Relaxed surfaces of CaNbO3 (Pnma)

Miller indices refer to the conventional cell with roughly a = 5.6 Å, b = 7.8 Å, c = 5.5 Å. A slab's termination, or an adsorbate's site, needn't be the most stable one. Unless it was free, the lattice is the bulk crystal's, which may come from another functional.

A (012) slab (16 Ca, 16 Nb and 48 O atoms), relaxed in PBEsol:
80
Lattice="5.6295 0 0 0 16.6091 0 0 0 26.3406" pbc="T T F"
O 4.645 3.557 7.786
O 2.47 1.641 7.94
Ca 0.28 1.712 8.002
O 4.016 12.043 8
O 2.323 5.176 8.436
Nb 3.028 3.313 8.683
Nb 5.403 11.448 8.977
Ca 0.171 4.973 9.106
O 4.584 6.915 9.22
O 3.917 15.204 9.209
Ca 2.674 13.271 9.393
O 1.539 10.553 9.531
O 0.427 0.33 9.703
O 1.172 2.986 9.802
O 0.294 13.105 9.785
Nb 2.979 6.309 9.928
Ca 2.711 0.359 10.052
O 3.963 2.386 10.196
O 4.514 10.274 10.212
Nb 5.52 15.119 10.162
Ca 0.219 8.332 10.554
O 1.189 5.887 10.925
O 2.612 8.203 10.872
Nb 2.698 10.199 11.079
O 1.719 14.926 11.144
Nb 0.036 1.86 11.196
O 2.895 12.193 11.497
O 3.875 5.73 11.636
Ca 2.549 3.747 11.845
O 4.561 14.413 11.781
O 1.737 1.331 12.076
Ca 5.275 12.091 12.079
O 0.068 3.586 12.251
O 1.088 10.144 12.3
Nb 0.027 5.581 12.58
Nb 2.761 13.941 12.558
O 4.502 1.142 12.698
O 5.482 7.602 12.708
O 3.913 9.932 12.853
Ca 3.029 7.442 13.041
Ca 0.214 15.779 13.3
O 1.099 13.289 13.488
O 1.688 5.47 13.643
O 2.667 15.619 13.633
Nb 2.842 1.031 13.761
Nb 5.575 9.281 13.783
O 3.903 13.077 14.04
O 2.882 3.026 14.089
O 4.551 5.281 14.264
Ca 2.46 11.13 14.262
Ca 5.363 2.865 14.495
O 1.747 8.808 14.56
O 1.061 0.882 14.705
O 0.081 11.028 14.844
Nb 2.851 4.752 15.144
O 4.534 8.295 15.196
Nb 5.512 13.022 15.261
O 4.004 0.725 15.416
O 5.427 15.018 15.469
Ca 3.034 14.889 15.787
O 1.148 4.226 16.144
O 1.699 12.947 16.128
Nb 2.705 8.102 16.179
Ca 5.526 6.253 16.289
Nb 0.164 0.303 16.413
O 3.987 3.626 16.538
O 3.241 6.282 16.638
O 3.108 10.116 16.555
O 4.354 12.668 16.81
Ca 5.489 9.95 16.947
O 1.102 8.017 17.132
O 1.769 16.306 17.121
Ca 2.986 1.639 17.234
Nb 2.588 11.773 17.364
Nb 0.214 3.299 17.658
O 5.138 1.436 17.904
Ca 3.095 4.9 18.339
O 1.201 11.178 18.341
O 5.285 4.971 18.401
O 1.83 3.055 18.554

A (010) slab (32 Ca, 32 Nb and 96 O atoms), relaxed in PBEsol:
160
Lattice="5.4653 0 0 0 22.5181 0 0 0 30.7041" pbc="T T F"
O 0.343 0.286 7.514
O 2.254 3.177 7.58
O 0.457 5.932 7.593
O 2.31 8.588 7.606
Ca 0.143 2.469 7.702
Ca 2.597 5.399 7.789
Ca 0.115 8.215 7.799
Ca 2.725 10.839 7.781
O 4.407 3.97 9.121
O 3.907 1.225 9.222
O 3.827 6.782 9.215
O 4.358 9.614 9.242
O 3.768 12.386 9.184
O 3.873 18.078 9.231
O 4.268 20.88 9.208
Nb 5.453 22.423 9.241
O 4.306 15.258 9.251
Nb 2.782 2.782 9.406
Nb 5.455 5.629 9.48
Nb 2.747 8.452 9.52
Nb 5.434 11.367 9.488
Nb 2.773 14.129 9.534
Nb 5.383 16.9 9.522
Nb 2.779 19.674 9.545
O 1.116 12.9 9.746
O 1.18 18.443 9.735
O 1.134 1.648 9.777
O 1.674 4.528 9.849
O 1.652 10.131 9.836
O 1.541 15.647 9.767
O 1.509 21.239 9.826
O 1.08 7.329 9.895
Ca 2.675 0.248 11.252
Ca 2.644 17.132 11.321
Ca 0.063 19.993 11.311
O 3.163 2.712 11.411
Ca 0.054 3.034 11.392
O 5.025 5.467 11.448
Ca 2.705 11.523 11.44
O 3.187 13.905 11.434
Ca 0.066 14.361 11.377
O 5.031 16.776 11.426
O 3.151 19.552 11.413
O 4.997 22.384 11.406
Ca 2.69 5.9 11.493
O 3.2 8.275 11.498
Ca 0.054 8.752 11.483
O 5.028 11.078 11.463
O 1.099 1.664 13.037
O 1.09 12.909 13.031
O 1.64 15.722 13.009
O 1.087 18.555 13.022
O 1.641 21.379 13.009
O 1.642 4.475 13.092
O 1.095 7.288 13.088
O 1.651 10.097 13.072
Nb 0.005 22.511 13.326
Nb 2.733 2.811 13.378
Nb 0.003 5.617 13.412
Nb 2.733 8.434 13.436
Nb 0.008 11.246 13.418
Nb 2.733 14.054 13.396
Nb 5.46 16.883 13.379
Nb 2.728 19.695 13.374
O 3.853 1.16 13.728
O 4.367 3.96 13.741
O 3.832 12.392 13.739
O 4.364 15.217 13.724
O 3.832 18.038 13.711
O 4.371 20.855 13.709
O 3.825 6.765 13.782
O 4.378 9.58 13.78
O 0.47 0.14 15.325
Ca 5.411 2.505 15.332
O 2.267 14.19 15.345
Ca 2.784 16.575 15.326
O 0.485 17.03 15.325
Ca 5.419 19.406 15.305
O 2.258 19.862 15.321
Ca 2.791 22.235 15.3
O 2.267 2.931 15.359
Ca 2.784 5.316 15.378
O 0.485 5.771 15.379
Ca 5.419 8.147 15.399
O 2.258 8.603 15.383
Ca 2.791 10.976 15.404
O 0.47 11.399 15.379
Ca 5.411 13.764 15.372
O 3.825 18.024 16.922
O 4.378 20.839 16.924
O 3.832 1.133 16.965
O 4.364 3.958 16.98
O 3.832 6.779 16.993
O 4.371 9.596 16.995
O 3.853 12.419 16.976
O 4.367 15.219 16.963
Nb 2.733 2.795 17.308
Nb 5.46 5.624 17.325
Nb 2.728 8.436 17.33
Nb 2.733 14.07 17.326
Nb 0.003 16.876 17.292
Nb 2.733 19.693 17.268
Nb 0.008 22.505 17.287
Nb 0.005 11.252 17.378
O 1.642 15.734 17.612
O 1.095 18.548 17.616
O 1.651 21.356 17.632
O 1.09 1.65 17.673
O 1.64 4.463 17.695
O 1.087 7.296 17.683
O 1.641 10.12 17.695
O 1.099 12.923 17.667
Ca 2.69 17.159 19.211
O 3.2 19.534 19.206
Ca 0.054 20.011 19.221
O 5.028 22.337 19.241
Ca 2.705 0.264 19.264
O 3.187 2.646 19.27
Ca 0.066 3.102 19.328
O 5.031 5.517 19.279
O 3.151 8.293 19.292
O 4.997 11.125 19.299
O 3.163 13.971 19.293
Ca 0.054 14.293 19.312
O 5.025 16.726 19.257
Ca 2.644 5.873 19.383
Ca 0.063 8.734 19.393
Ca 2.675 11.507 19.452
O 1.08 18.588 20.809
O 1.541 4.388 20.937
O 1.509 9.98 20.878
O 1.134 12.907 20.927
O 1.674 15.787 20.855
O 1.652 21.39 20.868
O 1.116 1.641 20.958
O 1.18 7.184 20.969
Nb 5.434 0.108 21.216
Nb 2.773 2.87 21.171
Nb 5.383 5.641 21.182
Nb 2.779 8.414 21.159
Nb 5.455 16.888 21.224
Nb 2.747 19.711 21.184
Nb 2.782 14.041 21.299
O 3.768 1.127 21.52
O 4.306 3.999 21.453
O 3.873 6.819 21.473
O 4.268 9.621 21.497
Nb 5.453 11.164 21.463
O 3.907 12.484 21.482
O 3.827 18.041 21.489
O 4.358 20.873 21.462
O 4.407 15.229 21.584
Ca 2.597 16.658 22.915
Ca 0.115 19.474 22.905
Ca 2.725 22.098 22.923
Ca 0.143 13.728 23.002
O 2.254 14.436 23.124
O 0.457 17.191 23.111
O 2.31 19.847 23.099
O 0.343 11.545 23.19
